Relaxed point defects in Ga4SnSe7 (Pc)

Each is one defect in a periodic cell, named by the atoms that it adds and removes. Nearby atoms may have rearranged, and its site needn't be the most stable one. Unless it was free, the lattice is the bulk crystal's, which may come from another functional.

One Se vacancy (Ga16Se27Sn4, charge +2), relaxed in r2SCAN+rVV10:
47
Lattice="7.5894 -6.6773 -0.0076 7.5894 6.6773 -0.0076 -3.7566 0 12.4916" pbc="T T T"
Ga 7.605 -6.263 0.005
Ga 3.831 0.477 0.025
Ga 9.396 -2.851 0.097
Ga 11.392 0.47 0.093
Ga 9.481 3.832 0.108
Sn 5.613 -4.14 2.226
Se 9.827 -2.764 2.416
Se 3.942 0.313 2.446
Se -0.05 0.449 2.438
Se 7.551 0.366 2.397
Sn 5.711 2.462 2.38
Se 9.817 3.878 2.441
Se 11.523 0.332 2.483
Ga 1.983 1.627 2.94
Ga 9.511 1.61 3.014
Se 7.587 5.032 5.243
Se 7.604 -1.612 5.276
Se 5.585 1.792 5.392
Se 2.127 1.775 5.49
Se 9.629 1.755 5.482
Se 5.463 -4.85 5.554
Ga 7.568 -3.961 5.654
Se 3.792 -1.841 5.652
Se 3.848 4.822 5.675
Ga 9.573 -0.522 6.244
Ga 5.649 -0.445 6.199
Ga 1.904 -0.535 6.27
Ga 7.548 2.808 6.315
Ga 5.709 6.205 6.252
Se 5.548 -0.421 8.637
Sn 3.646 -2.524 8.718
Se 9.676 -0.408 8.68
Se -1.914 -0.314 8.686
Se 1.988 -0.297 8.683
Se 7.762 2.81 8.665
Sn 4.008 4.186 8.797
Ga 0.03 -1.594 9.311
Ga 7.592 -1.032 9.53
Se 5.743 -5.046 11.515
Se 5.743 1.603 11.545
Se 0.191 -1.8 11.733
Se 3.683 -1.845 11.683
Se 7.776 -1.834 11.744
Se 3.743 4.834 11.698
Se 1.944 1.802 11.851
Se 9.526 1.761 11.871
Ga 3.807 0.418 12.469

One Se vacancy (Ga16Se27Sn4, charge -2), relaxed in r2SCAN+rVV10:
47
Lattice="7.5894 -6.6773 -0.0076 7.5894 6.6773 -0.0076 -3.7566 0 12.4916" pbc="T T T"
Ga 11.488 0.442 0.027
Ga 7.634 0.46 -0.007
Ga 9.535 -2.782 0.1
Ga 9.501 3.875 0.08
Se 9.742 -2.812 2.443
Se 0.03 0.346 2.373
Se 3.986 0.322 2.368
Se 7.599 0.419 2.426
Sn 5.713 2.475 2.441
Se 9.82 3.905 2.426
Se 11.545 0.341 2.471
Sn 5.777 -4.263 2.656
Ga 1.995 1.586 3.052
Ga 9.58 1.643 3.075
Se 7.583 5.051 5.239
Se 5.585 1.86 5.276
Se 5.692 -4.83 5.422
Se 7.512 -1.751 5.408
Se 2.051 1.748 5.433
Se 9.628 1.755 5.543
Se 3.833 -1.822 5.619
Se 11.366 -1.806 5.62
Ga 5.647 6.284 6.142
Ga 1.96 -0.482 6.208
Ga 5.678 -0.379 6.192
Ga 9.403 -0.568 6.292
Ga 7.534 2.839 6.255
Ga 7.598 -4.024 7.061
Se -2 -0.284 8.596
Se 1.925 -0.28 8.635
Se 5.544 0.004 8.565
Se 7.531 2.822 8.617
Sn 3.83 4.23 8.582
Sn 4.028 -2.227 8.736
Se 9.376 -0.627 8.691
Ga 7.181 -2.077 9.073
Ga -0.024 -1.568 9.175
Se 5.786 -4.999 11.497
Se 0.193 -1.764 11.636
Se 5.803 1.646 11.563
Se 3.77 4.859 11.647
Se 3.761 -1.789 11.697
Se 7.76 -1.784 11.66
Se 2.009 1.805 11.799
Se 9.576 1.776 11.81
Ga 3.858 -6.236 12.43
Ga 0.119 0.506 12.452

One Se vacancy (Ga16Se27Sn4, charge +1, atomic moments summing to 0.5 μB), relaxed in r2SCAN+rVV10:
47
Lattice="7.5894 -6.6773 -0.0076 7.5894 6.6773 -0.0076 -3.7566 0 12.4916" pbc="T T T"
Ga 7.612 -6.258 0.013
Ga 3.829 0.476 0.034
Ga 9.475 -2.822 0.107
Ga 9.488 3.825 0.099
Sn 5.605 -4.157 2.193
Se 9.804 -2.743 2.447
Se 11.504 0.33 2.409
Se 7.546 0.382 2.404
Se -0.047 0.464 2.449
Sn 5.708 2.476 2.374
Se 9.804 3.881 2.437
Se 3.929 0.34 2.459
Ga 9.52 1.609 3.017
Ga 1.968 1.659 2.99
Se 7.593 -1.573 5.287
Se 7.582 5.065 5.257
Se 5.587 1.82 5.38
Se 2.107 1.801 5.536
Se 9.622 1.78 5.487
Se 5.479 -4.816 5.578
Se 3.788 -1.791 5.624
Se 3.848 4.882 5.653
Ga 7.564 -3.884 5.83
Ga 1.903 -0.518 6.295
Ga 9.568 -0.49 6.303
Ga 5.63 -0.404 6.251
Ga 7.536 2.839 6.322
Ga 5.706 6.242 6.277
Sn 3.757 -2.406 8.735
Se 5.665 -0.4 8.67
Se 9.572 -0.431 8.713
Se -1.91 -0.297 8.709
Se 1.978 -0.277 8.704
Se 7.684 2.792 8.672
Sn 3.934 4.261 8.776
Ga 7.593 -1.81 9.196
Ga 0.032 -1.612 9.286
Se 5.751 -5.036 11.538
Se 5.736 1.613 11.512
Se 7.781 -1.864 11.687
Se 0.196 -1.798 11.723
Se 3.718 -1.849 11.701
Se 3.743 4.841 11.714
Se 1.956 1.786 11.865
Se 9.538 1.763 11.857
Ga 3.834 0.413 12.473
Ga 7.638 0.421 12.468

One Se vacancy (Ga16Se27Sn4, charge -1, atomic moments summing to 0.6 μB), loosely relaxed in r2SCAN+rVV10:
47
Lattice="7.5894 -6.6773 -0.0076 7.5894 6.6773 -0.0076 -3.7566 0 12.4916" pbc="T T T"
Ga 11.436 0.382 0.002
Ga 3.827 0.48 0.039
Ga 9.527 -2.803 0.082
Ga 9.48 3.822 0.077
Se 9.768 -2.757 2.433
Se -0.019 0.398 2.421
Se 7.56 0.412 2.42
Sn 5.687 2.476 2.436
Se 9.765 3.904 2.421
Sn 5.685 -4.226 2.459
Se 11.507 0.338 2.465
Se 3.909 0.356 2.46
Ga 9.539 1.639 3.053
Ga 1.927 1.67 3.089
Se 7.582 -1.646 5.221
Se 7.59 5.09 5.271
Se 5.64 -4.756 5.421
Se 5.566 1.845 5.382
Se 9.622 1.807 5.522
Se 1.998 1.85 5.543
Se 3.794 -1.76 5.631
Se 11.435 -1.734 5.605
Ga 5.717 -0.414 6.196
Ga 5.694 6.359 6.19
Ga 9.468 -0.507 6.253
Ga 1.929 -0.426 6.257
Ga 7.529 2.861 6.296
Ga 7.519 -3.735 6.704
Se 5.785 -0.488 8.611
Se -1.93 -0.238 8.641
Sn 3.941 4.277 8.586
Sn 3.821 -2.355 8.689
Se 9.468 -0.589 8.655
Se 1.984 -0.275 8.689
Se 7.548 2.827 8.658
Ga 7.577 -2.285 8.987
Ga 0.008 -1.568 9.248
Se 5.754 -5.035 11.538
Se 5.758 1.601 11.527
Se 7.77 -1.854 11.612
Se 3.766 4.843 11.644
Se 0.187 -1.787 11.694
Se 3.739 -1.84 11.695
Se 9.542 1.749 11.848
Se 1.96 1.786 11.88
Ga 3.838 -6.265 12.472
Ga 3.844 0.416 12.481

One Ga vacancy (Ga15Se28Sn4, charge -3), loosely relaxed in r2SCAN+rVV10:
47
Lattice="7.5894 -6.6773 -0.0076 7.5894 6.6773 -0.0076 -3.7566 0 12.4916" pbc="T T T"
Ga 9.376 -2.894 0.035
Ga 11.407 0.511 0.006
Ga 9.583 3.927 0.032
Sn 5.449 2.402 1.905
Sn 5.726 -4.231 2.344
Se 7.479 0.436 2.333
Se 9.545 -2.812 2.4
Se -0.035 0.379 2.373
Se 11.464 0.355 2.427
Se 9.748 3.905 2.413
Se 3.92 0.295 2.46
Ga 2.026 1.549 2.952
Ga 9.445 1.646 2.963
Se 7.586 -1.645 5.308
Se 7.603 5.01 5.3
Se 5.607 -4.901 5.424
Se 5.632 1.791 5.435
Se 9.628 1.748 5.45
Se 2.043 1.761 5.478
Se 11.421 -1.818 5.603
Se 3.826 -1.826 5.698
Ga 7.583 -3.887 6.316
Ga 1.935 -0.506 6.296
Ga 9.549 -0.527 6.257
Ga 5.678 -0.413 6.274
Ga 5.694 6.209 6.265
Ga 7.557 2.789 6.376
Se 7.781 -3.906 8.666
Se -1.909 -0.385 8.693
Se 5.67 -0.377 8.707
Se 9.605 -0.358 8.695
Se 2.013 -0.345 8.71
Se 7.894 2.793 8.705
Sn 3.804 -2.453 8.834
Sn 3.839 4.246 8.949
Ga 7.622 -1.648 9.302
Ga 0.053 -1.645 9.462
Se 5.804 -5.002 11.512
Se 5.766 1.665 11.525
Se 3.688 -1.776 11.663
Se 7.733 -1.776 11.738
Se 3.711 4.883 11.734
Se 0.135 -1.573 11.807
Se 1.954 1.788 11.752
Se 1.957 -4.85 11.907
Ga 3.956 -6.153 12.402
Ga 3.776 0.52 12.389

One Ga vacancy (Ga15Se28Sn4, charge -2, atomic moments summing to 0.6 μB), relaxed in r2SCAN+rVV10:
47
Lattice="7.5894 -6.6773 -0.0076 7.5894 6.6773 -0.0076 -3.7566 0 12.4916" pbc="T T T"
Ga 9.424 -2.909 0.036
Ga 11.38 0.521 0.008
Ga 9.578 3.996 0.037
Sn 5.374 2.234 1.975
Se 7.498 0.401 2.343
Sn 5.678 -4.242 2.412
Se 9.672 -2.848 2.396
Se 11.425 0.348 2.433
Se -0.09 0.368 2.376
Se 9.742 3.921 2.415
Se 3.832 0.178 2.465
Ga 1.97 1.516 2.956
Ga 9.436 1.66 2.988
Se 7.594 -1.634 5.291
Se 7.615 5.027 5.3
Se 5.598 -4.888 5.445
Se 5.628 1.817 5.448
Se 2.039 1.776 5.454
Se 9.639 1.769 5.458
Se 3.831 4.861 5.636
Se 3.838 -1.813 5.707
Ga 7.584 -3.868 6.317
Ga 1.947 -0.484 6.285
Ga 9.542 -0.507 6.256
Ga 5.696 -0.397 6.272
Ga 5.707 6.216 6.266
Ga 7.569 2.807 6.374
Se 7.817 -3.889 8.666
Se -1.893 -0.388 8.696
Se 5.684 -0.354 8.704
Se 2.038 -0.311 8.702
Se 9.622 -0.331 8.688
Se 7.942 2.82 8.705
Sn 3.819 -2.44 8.784
Sn 3.836 4.251 8.83
Ga 7.637 -1.623 9.284
Ga 0.084 -1.608 9.43
Se 5.727 -5.017 11.468
Se 5.759 1.722 11.513
Se 3.738 -1.767 11.667
Se 7.759 -1.768 11.723
Se 3.713 4.875 11.704
Se 0.231 -1.579 11.811
Se 1.834 1.608 11.816
Se 1.912 -4.821 11.916
Ga 3.891 -6.145 12.413
Ga 3.838 0.515 12.409

One Sn vacancy (Ga16Se28Sn3, charge -2), loosely relaxed in r2SCAN+rVV10:
47
Lattice="7.5894 -6.6773 -0.0076 7.5894 6.6773 -0.0076 -3.7566 0 12.4916" pbc="T T T"
Ga 7.605 -6.265 0.002
Ga 7.515 0.565 0.041
Ga 9.341 -2.834 0.077
Ga 11.388 0.475 0.056
Ga 3.901 0.668 0.065
Ga 9.524 3.876 0.12
Sn 5.736 -4.281 2.433
Se 9.116 -2.812 2.405
Se -0.068 0.264 2.416
Se 7.436 0.549 2.393
Se 3.979 0.581 2.411
Se 9.956 3.883 2.439
Se 11.466 0.281 2.45
Ga 1.929 1.597 2.907
Ga 9.45 1.608 2.943
Se 7.585 -1.619 5.302
Se 7.608 4.964 5.258
Se 5.605 -4.899 5.411
Se 2.022 1.75 5.398
Se 5.598 1.825 5.484
Se 9.638 1.761 5.453
Se 3.873 -1.794 5.61
Se 3.815 4.841 5.658
Ga 1.944 -0.535 6.2
Ga 5.725 6.198 6.202
Ga 7.581 -3.863 6.292
Ga 9.53 -0.499 6.262
Ga 5.691 -0.377 6.274
Ga 7.567 2.755 6.375
Se 7.751 -3.927 8.647
Se -1.905 -0.41 8.642
Se 2.027 -0.328 8.614
Se 5.694 -0.368 8.707
Se 9.616 -0.4 8.702
Se 7.924 2.794 8.718
Sn 3.855 4.19 8.725
Sn 3.825 -2.415 8.781
Ga 7.618 -1.673 9.317
Ga 0.08 -1.617 9.32
Se 5.714 -5.03 11.495
Se 1.969 1.722 11.498
Se 5.754 1.664 11.542
Se 3.711 -1.728 11.616
Se 0.18 -1.683 11.746
Se 3.758 4.837 11.688
Se 7.722 -1.828 11.78
Se 9.542 1.767 11.892

One Sn vacancy (Ga16Se28Sn3, charge -1, atomic moments summing to 0.6 μB), relaxed in r2SCAN+rVV10:
47
Lattice="7.5894 -6.6773 -0.0076 7.5894 6.6773 -0.0076 -3.7566 0 12.4916" pbc="T T T"
Ga 9.368 -2.814 0.047
Ga 7.515 0.499 0.02
Ga 11.38 0.488 0.042
Ga 3.848 0.611 0.05
Ga 9.468 3.864 0.104
Sn 5.697 -4.253 2.45
Se 9.368 -2.741 2.406
Se 7.576 0.234 2.411
Se -0.095 0.323 2.418
Se 11.487 0.301 2.448
Se 3.875 0.494 2.412
Se 9.769 3.866 2.447
Ga 1.882 1.609 2.974
Ga 9.476 1.575 2.995
Se 7.611 -1.637 5.326
Se 5.728 1.779 5.263
Se 7.631 5.002 5.259
Se 5.624 -4.886 5.411
Se 2.052 1.785 5.442
Se 9.676 1.751 5.462
Se 3.876 -1.782 5.616
Se 3.848 4.831 5.648
Ga 1.958 -0.507 6.22
Ga 5.73 6.208 6.206
Ga 7.584 -3.866 6.333
Ga 9.563 -0.521 6.274
Ga 5.711 -0.366 6.252
Ga 7.589 2.782 6.335
Se -1.908 -0.374 8.648
Se 2.018 -0.32 8.64
Se 7.69 -3.902 8.689
Sn 3.849 -2.392 8.724
Se 9.634 -0.373 8.707
Se 5.684 -0.309 8.681
Se 7.825 2.785 8.688
Sn 3.868 4.22 8.77
Ga 0.059 -1.618 9.297
Ga 7.619 -1.625 9.288
Se 5.702 -5.022 11.494
Se 5.719 1.65 11.547
Se 3.692 -1.766 11.612
Se 7.726 -1.803 11.748
Se 0.147 -1.721 11.74
Se 1.957 1.755 11.656
Se 3.72 4.859 11.691
Se 9.519 1.79 11.885
Ga 3.824 -6.238 12.482

One interstitial Se atom (Ga16Se29Sn4, charge -2), loosely relaxed in r2SCAN+rVV10:
49
Lattice="7.5894 -6.6773 -0.0076 7.5894 6.6773 -0.0076 -3.7566 0 12.4916" pbc="T T T"
Ga 7.602 0.325 0.013
Ga 7.608 -6.317 0.126
Ga 11.425 0.414 0.119
Ga 9.587 3.827 0.116
Ga 3.847 0.443 0.268
Ga 9.589 -2.963 0.469
Sn 6.323 3.116 1.711
Se 3.713 3.4 2.302
Sn 5.666 -4.241 2.361
Se 8.158 -3.014 2.45
Se 7.279 0.447 2.396
Se 3.674 -0.076 2.534
Se 11.312 0.125 2.481
Se -0.175 0.215 2.493
Se 9.669 3.736 2.471
Ga 9.393 1.448 2.988
Ga 1.979 1.657 3.016
Se 5.629 1.861 5.306
Se 5.613 -4.82 5.421
Se 7.656 -1.55 5.385
Se 7.665 5.068 5.35
Se 2.061 1.825 5.54
Se 9.626 1.805 5.475
Se 3.9 -1.743 5.672
Se 3.888 4.928 5.711
Ga 5.728 -0.3 6.245
Ga 7.573 -3.815 6.338
Ga 2.007 -0.457 6.328
Ga 9.586 -0.428 6.35
Ga 7.532 2.814 6.336
Ga 5.772 6.32 6.266
Se 7.521 -3.83 8.703
Se -1.833 -0.315 8.714
Se 5.725 -0.233 8.679
Se 7.603 2.775 8.701
Sn 3.99 4.248 8.657
Sn 4.044 -2.396 8.791
Se 2.094 -0.364 8.75
Se 9.698 -0.351 8.76
Ga 0.116 -1.632 9.336
Ga 7.66 -1.549 9.317
Se 3.94 -1.884 11.633
Se 5.766 1.594 11.606
Se 3.863 4.822 11.628
Se 5.778 -5.099 11.698
Se 7.797 -1.815 11.716
Se 0.293 -1.811 11.763
Se 1.96 1.688 11.801
Se 9.571 1.721 11.921

One interstitial Se atom (Ga16Se29Sn4, charge -1, atomic moments summing to 0.7 μB), loosely relaxed in r2SCAN+rVV10:
49
Lattice="7.5894 -6.6773 -0.0076 7.5894 6.6773 -0.0076 -3.7566 0 12.4916" pbc="T T T"
Ga 7.546 -6.343 0.08
Ga 7.603 0.37 0.05
Ga 11.375 0.396 0.065
Ga 9.613 3.832 0.104
Ga 3.792 0.485 0.157
Ga 9.614 -2.976 0.458
Sn 6.372 3.253 1.601
Se 3.789 3.439 2.297
Sn 5.59 -4.364 2.392
Se 8.15 -3.134 2.444
Se 11.204 0.031 2.433
Se 7.288 0.587 2.428
Se -0.348 0.007 2.458
Se 3.601 0.377 2.53
Se 9.882 3.8 2.452
Ga 9.414 1.525 3.028
Ga 1.51 1.459 3.118
Se 5.602 -4.849 5.416
Se 7.658 -1.557 5.373
Se 5.634 1.892 5.412
Se 7.716 5.038 5.386
Se 1.995 1.787 5.521
Se 9.652 1.8 5.49
Se 3.937 -1.733 5.677
Se 3.92 4.917 5.685
Ga 9.607 -0.454 6.324
Ga 5.756 -0.291 6.281
Ga 5.813 6.296 6.265
Ga 7.536 -3.81 6.354
Ga 2.04 -0.481 6.376
Ga 7.574 2.801 6.402
Sn 4.027 4.182 8.557
Se 7.47 -3.858 8.707
Se -1.807 -0.37 8.71
Se 9.743 -0.413 8.733
Se 5.777 -0.23 8.708
Sn 4.073 -2.378 8.829
Se 2.147 -0.318 8.783
Se 7.808 2.779 8.757
Ga 0.181 -1.615 9.342
Ga 7.693 -1.58 9.294
Se 5.743 1.617 11.576
Se 3.907 4.817 11.576
Se 5.701 -5.088 11.66
Se 3.964 -1.851 11.705
Se 7.815 -1.829 11.699
Se 0.323 -1.78 11.798
Se 1.95 1.712 11.793
Se 9.523 1.724 11.924

One interstitial Se atom (Ga16Se29Sn4, charge -3, atomic moments summing to 0.6 μB), relaxed in r2SCAN+rVV10:
49
Lattice="7.5894 -6.6773 -0.0076 7.5894 6.6773 -0.0076 -3.7566 0 12.4916" pbc="T T T"
Ga 7.573 0.345 0.002
Ga 7.608 -6.314 0.118
Ga 11.43 0.422 0.095
Ga 9.575 3.814 0.111
Ga 3.836 0.451 0.248
Ga 9.621 -2.897 0.498
Sn 6.289 3.151 1.811
Sn 5.679 -4.242 2.38
Se 7.285 0.425 2.389
Se 3.762 3.435 2.376
Se 8.127 -3.048 2.482
Se 3.666 -0.093 2.509
Se 11.306 0.12 2.459
Se -0.195 0.194 2.481
Se 9.676 3.738 2.464
Ga 9.386 1.446 2.945
Ga 1.989 1.67 2.987
Se 5.627 1.841 5.296
Se 7.659 5.048 5.338
Se 5.596 -4.837 5.443
Se 7.642 -1.563 5.406
Se 9.62 1.8 5.44
Se 2.052 1.806 5.516
Se 3.889 -1.757 5.66
Se 3.885 4.916 5.692
Ga 7.576 -3.838 6.332
Ga 2.003 -0.471 6.321
Ga 9.594 -0.431 6.328
Ga 5.705 -0.314 6.265
Ga 7.528 2.798 6.322
Ga 5.764 6.298 6.263
Se 7.604 -3.833 8.696
Se -1.824 -0.315 8.711
Se 2.099 -0.349 8.746
Se 5.733 -0.253 8.698
Se 9.719 -0.307 8.736
Se 7.645 2.778 8.689
Sn 3.972 4.269 8.713
Sn 4.026 -2.389 8.902
Ga 0.125 -1.628 9.341
Ga 7.692 -1.547 9.303
Se 3.885 -1.864 11.637
Se 5.755 1.587 11.586
Se 3.862 4.818 11.62
Se 5.76 -5.094 11.707
Se 7.867 -1.774 11.668
Se 0.281 -1.82 11.763
Se 1.944 1.699 11.81
Se 9.573 1.728 11.904

One interstitial Ga atom (Ga17Se28Sn4, charge +3), relaxed in r2SCAN+rVV10:
49
Lattice="7.5894 -6.6773 -0.0076 7.5894 6.6773 -0.0076 -3.7566 0 12.4916" pbc="T T T"
Ga 3.744 0.461 -0.002
Ga 7.542 -6.167 0.141
Ga 11.458 0.531 0.142
Ga 9.347 -2.911 0.215
Ga 5.747 3.681 0.24
Ga 9.609 3.773 0.183
Se 3.907 0.333 2.419
Se 7.57 0.398 2.403
Se 9.826 -2.762 2.502
Se 11.518 0.341 2.533
Se -0.054 0.412 2.532
Se 9.781 3.933 2.503
Sn 5.672 -4.162 2.558
Sn 5.692 2.27 2.694
Ga 1.914 1.665 3.124
Ga 9.556 1.667 3.096
Se 7.645 -1.585 5.244
Se 7.613 5.113 5.246
Se 5.569 1.942 5.345
Se 5.554 -4.786 5.4
Se 9.638 1.84 5.543
Se 3.84 -1.737 5.576
Se 11.437 -1.725 5.598
Se 2.053 1.836 5.568
Ga 5.73 -0.407 6.164
Ga 5.73 6.334 6.229
Ga 7.532 -3.806 6.31
Ga 1.937 -0.466 6.3
Ga 9.524 -0.45 6.314
Ga 7.593 2.932 6.302
Sn 3.986 4.107 8.34
Sn 4.01 -2.549 8.469
Se 5.644 -0.301 8.599
Se 7.265 2.762 8.617
Se 7.36 -3.886 8.667
Se 2.042 -0.487 8.69
Se 9.669 -0.413 8.711
Se -1.966 -0.342 8.668
Ga 7.648 -1.599 9.105
Ga 0.004 -1.645 9.219
Se 5.67 -5.068 11.541
Se 1.96 1.586 11.514
Se 5.801 1.607 11.546
Se 3.782 -1.831 11.629
Se 0.203 -1.795 11.696
Se 7.656 -1.786 11.739
Se 3.848 4.871 11.746
Se 9.537 1.775 11.834
Ga 3.912 0.383 12.464

One interstitial Ga atom (Ga17Se28Sn4, charge +1), loosely relaxed in r2SCAN+rVV10:
49
Lattice="7.5894 -6.6773 -0.0076 7.5894 6.6773 -0.0076 -3.7566 0 12.4916" pbc="T T T"
Ga 7.619 -6.22 0.036
Ga 7.628 0.529 0.045
Ga 11.465 0.535 0.033
Ga 9.421 -2.845 0.145
Ga 9.637 3.857 0.147
Ga 5.811 3.697 0.362
Se -0.006 0.31 2.44
Se 11.462 0.321 2.435
Se 4.05 0.557 2.372
Se 7.426 0.798 2.431
Sn 5.7 -4.261 2.501
Se 9.769 -2.776 2.47
Se 2.459 -2.694 2.467
Ga 1.949 1.599 2.999
Ga 9.535 1.735 3.03
Sn 5.452 2.927 2.978
Se 7.547 -1.659 5.24
Se 7.607 4.905 5.259
Se 5.586 -4.931 5.399
Se 2.057 1.698 5.438
Se 9.662 1.753 5.487
Se 11.403 -1.832 5.57
Se 3.851 -1.899 5.698
Se 5.526 1.765 5.814
Ga 7.575 -3.909 6.245
Ga 1.931 -0.594 6.236
Ga 9.483 -0.528 6.196
Ga 5.751 6.178 6.205
Ga 5.689 -0.517 6.38
Ga 7.613 2.732 6.443
Sn 3.8 3.976 8.296
Se 7.8 -4.015 8.59
Se 9.657 -0.494 8.61
Se 2.051 -0.371 8.637
Se 5.631 6.108 8.621
Sn 3.753 -2.553 8.717
Se 8.115 2.739 8.748
Se 5.683 -0.477 8.786
Ga 7.654 -1.74 9.135
Ga 0.086 -1.672 9.244
Se 2.04 1.659 11.376
Se 5.733 -5.022 11.486
Se 5.807 1.671 11.521
Se 7.711 -1.77 11.644
Se 3.908 4.88 11.599
Se 0.245 -1.695 11.7
Se 3.735 -1.753 11.801
Se 2.011 -4.88 11.863
Ga 0.133 0.607 12.455

One interstitial Ga atom (Ga17Se28Sn4, charge +2, atomic moments summing to 0.6 μB), loosely relaxed in r2SCAN+rVV10:
49
Lattice="7.5894 -6.6773 -0.0076 7.5894 6.6773 -0.0076 -3.7566 0 12.4916" pbc="T T T"
Ga 3.795 0.545 0.007
Ga 7.629 0.46 0.04
Ga 7.564 -6.177 0.08
Ga 11.432 0.548 0.081
Ga 9.37 -2.862 0.197
Ga 9.6 3.83 0.168
Ga 5.762 3.738 0.264
Se 3.975 0.442 2.418
Se 7.477 0.599 2.444
Sn 5.666 -4.187 2.497
Se 9.818 -2.756 2.496
Se -0.051 0.384 2.475
Se 11.475 0.351 2.477
Se 9.895 3.981 2.484
Sn 5.586 2.598 2.86
Ga 1.922 1.641 3.058
Ga 9.528 1.719 3.069
Se 7.605 -1.636 5.231
Se 7.615 5.004 5.24
Se 5.556 -4.861 5.35
Se 2.033 1.76 5.509
Se 9.627 1.797 5.534
Se 11.441 -1.784 5.567
Se 5.52 1.816 5.563
Se 3.849 -1.842 5.652
Ga 5.746 6.267 6.186
Ga 7.524 -3.867 6.268
Ga 1.939 -0.543 6.272
Ga 5.718 -0.482 6.259
Ga 9.513 -0.507 6.251
Ga 7.566 2.831 6.362
Sn 4.003 4.062 8.318
Se 7.387 -3.951 8.624
Sn 3.938 -2.521 8.616
Se -1.961 -0.379 8.624
Se 9.669 -0.484 8.652
Se 2.04 -0.431 8.67
Se 5.673 -0.354 8.686
Se 7.441 2.757 8.707
Ga 7.651 -1.672 9.114
Ga 0.029 -1.625 9.238
Se 5.687 -5.025 11.528
Se 1.979 1.632 11.47
Se 5.765 1.653 11.551
Se 3.874 4.898 11.643
Se 3.736 -1.785 11.733
Se 7.655 -1.756 11.671
Se 0.204 -1.727 11.704
Se 9.543 1.787 11.82

One interstitial Sn atom (Ga16Se28Sn5, charge +4), loosely relaxed in r2SCAN+rVV10:
49
Lattice="7.5894 -6.6773 -0.0076 7.5894 6.6773 -0.0076 -3.7566 0 12.4916" pbc="T T T"
Ga 7.516 -6.104 0.006
Ga 7.516 0.426 0
Ga 11.31 0.493 -0.003
Ga 9.409 -2.795 0.054
Ga 9.504 3.809 0.108
Sn 5.548 2.608 2.04
Sn 5.515 -4.06 2.186
Se 9.783 -2.725 2.387
Se 3.888 0.379 2.381
Se 11.449 0.388 2.405
Se -0.145 0.478 2.405
Se 7.433 0.509 2.418
Se 9.827 3.948 2.427
Ga 1.907 1.667 2.836
Ga 9.464 1.667 2.972
Se 7.568 -1.659 5.213
Se 7.592 5.003 5.198
Se 5.614 -4.921 5.343
Se 11.399 -1.698 5.342
Se 5.706 1.719 5.301
Se 1.879 1.701 5.439
Se 9.687 1.773 5.45
Se 3.818 -1.863 5.568
Ga 9.452 -0.495 6.21
Ga 5.738 6.225 6.211
Ga 1.931 -0.635 6.27
Ga 5.665 -0.557 6.258
Ga 7.665 2.836 6.299
Ga 7.426 -3.8 6.382
Sn 3.888 2.824 6.86
Se 9.494 -0.202 8.641
Se 7.454 2.722 8.629
Se 7.885 -3.85 8.672
Se 1.982 -0.395 8.671
Se -1.902 -0.303 8.658
Se 5.583 -0.348 8.663
Sn 3.814 -2.479 8.823
Ga 0.028 -1.687 9.275
Ga 7.543 -1.598 9.293
Sn 3.738 4.702 9.279
Se 5.657 -5.017 11.457
Se 5.634 1.641 11.496
Se 0.148 -1.797 11.695
Se 3.643 -1.832 11.699
Se 7.727 -1.773 11.699
Se 1.877 1.776 11.787
Se 9.43 1.826 11.8
Se 3.632 4.846 11.889
Ga -0.035 0.483 12.457

One interstitial Sn atom (Ga16Se28Sn5, charge +2), loosely relaxed in r2SCAN+rVV10:
49
Lattice="7.5894 -6.6773 -0.0076 7.5894 6.6773 -0.0076 -3.7566 0 12.4916" pbc="T T T"
Ga 7.533 -6.062 0.047
Ga 11.377 0.53 0.025
Ga 9.42 -2.759 0.058
Ga 9.48 3.85 0.115
Sn 5.626 2.557 2.076
Se 3.903 0.377 2.327
Se 9.769 -2.714 2.391
Se 7.473 0.444 2.354
Se 11.462 0.364 2.447
Se -0.081 0.472 2.443
Se 9.796 3.917 2.44
Sn 5.595 -4.136 2.457
Ga 1.933 1.678 2.867
Ga 9.463 1.641 2.991
Se 7.624 -1.68 5.212
Se 5.629 1.665 5.155
Se 7.503 5.008 5.163
Se 5.537 -4.865 5.448
Se 1.93 1.656 5.361
Se 9.613 1.751 5.481
Se 3.801 -1.895 5.565
Se 11.389 -1.845 5.6
Ga 5.689 -0.556 6.149
Ga 1.878 -0.638 6.171
Ga 7.52 2.793 6.183
Ga 7.519 -3.864 6.319
Ga 9.476 -0.528 6.316
Ga 5.68 6.238 6.255
Sn 3.976 2.51 7.275
Se 6.998 2.827 8.495
Se 8.064 -3.814 8.62
Sn 3.827 -2.561 8.626
Se 1.94 -0.531 8.593
Se 5.595 -0.445 8.582
Se -1.887 -0.045 8.66
Se 9.446 -0.026 8.693
Ga -0.132 -1.619 9.211
Ga 7.63 -1.574 9.259
Sn 3.766 4.832 9.296
Se 5.682 -4.973 11.484
Se 5.694 1.664 11.507
Se 0.123 -1.783 11.63
Se 3.692 -1.814 11.598
Se 7.738 -1.741 11.688
Se 1.925 1.785 11.752
Se 1.875 -4.781 11.877
Se 3.643 4.954 11.95
Ga 3.801 0.418 12.428
Ga 0.003 0.496 12.407
